Relaxed structures: Pca21 HfO2(100) on Fm-3m ScN(100)

2 cells of HfO2(100) on 5 of ScN(100), with [01-1] along [01-3]; the film is strained by +0.4% and +0.0% in the plane and +0.0% along its normal. The learned potential PET-MAD placed the film on the substrate, for up to three pairs of terminations. DFT then relaxed up to 6 Å on each side of the interface, with the rest of the substrate held and the rest of the film rigid, and the same atoms of each slab alone.

The strained slab of Pca21 HfO2(100) alone (28 Hf and 56 O atoms), relaxed in r2SCAN+rVV10:
84
Lattice="3.1844 6.3688 0 -6.3688 3.1844 0 0 0 32" pbc="T T F"
O -2.737 2.194 7.083
O -4.316 6.96 7.084
O -5.923 3.595 7.283
O -1.132 5.184 7.28
Hf -1.205 1.361 8.018
Hf -2.782 6.127 8.017
Hf -4.287 2.909 8.195
Hf 0.504 4.495 8.194
O -0.033 2.683 8.882
O -1.626 7.46 8.882
O -3.451 4.582 9.127
O 1.325 6.175 9.126
O -2.624 2.187 9.664
O -4.218 6.965 9.665
O -5.544 3.408 10.012
O -0.771 5.001 10.009
Hf -5.068 5.348 10.598
Hf -0.292 6.94 10.597
Hf -1.995 3.69 10.916
Hf -3.587 8.466 10.917
O -0.498 2.351 11.49
O -2.091 7.127 11.49
O -3.698 4.473 11.907
O 1.079 6.064 11.907
O -2.914 2.071 12.218
O -4.506 6.847 12.218
O -6.081 3.097 12.695
O -1.304 4.69 12.695
Hf -1.22 1.319 13.219
Hf -2.812 6.095 13.219
Hf -4.24 2.969 13.559
Hf 0.536 4.561 13.559
O 0.17 2.521 14.085
O -1.423 7.298 14.085
O -3.342 4.593 14.613
O 1.435 6.185 14.613
O -2.544 2.205 14.779
O -4.136 6.982 14.779
O -5.405 3.318 15.305
O -0.628 4.91 15.305
Hf -5.036 5.358 15.831
Hf -0.26 6.95 15.831
Hf -2.017 3.708 16.173
Hf -3.609 8.485 16.173
O -0.507 2.304 16.697
O -2.099 7.08 16.697
O -3.718 4.466 17.225
O 1.058 6.059 17.225
O -2.922 2.078 17.392
O -4.514 6.855 17.392
O -6.081 3.097 17.92
O -1.304 4.69 17.92
Hf -1.22 1.319 18.444
Hf -2.812 6.095 18.444
Hf -4.24 2.969 18.784
Hf 0.536 4.561 18.784
O 0.17 2.521 19.31
O -1.423 7.298 19.31
O -3.346 4.584 19.786
O 1.431 6.176 19.786
O -2.561 2.199 20.097
O -4.153 6.975 20.097
O -5.447 3.359 20.511
O -0.67 4.952 20.511
Hf -5.043 5.323 21.089
Hf -0.266 6.915 21.089
Hf -1.988 3.716 21.406
Hf -3.58 8.492 21.406
O -0.436 2.47 22.008
O -2.029 7.247 22.008
O -3.635 4.5 22.341
O 1.141 6.092 22.341
O -2.82 2.129 22.879
O -4.413 6.906 22.879
O -6.012 3.342 23.128
O -1.235 4.935 23.128
Hf -1.155 1.288 23.816
Hf -2.747 6.065 23.816
Hf -4.283 2.965 23.991
Hf 0.494 4.557 23.991
O -0.258 2.822 24.743
O -1.85 7.598 24.743
O -3.552 4.553 24.925
O 1.225 6.146 24.925
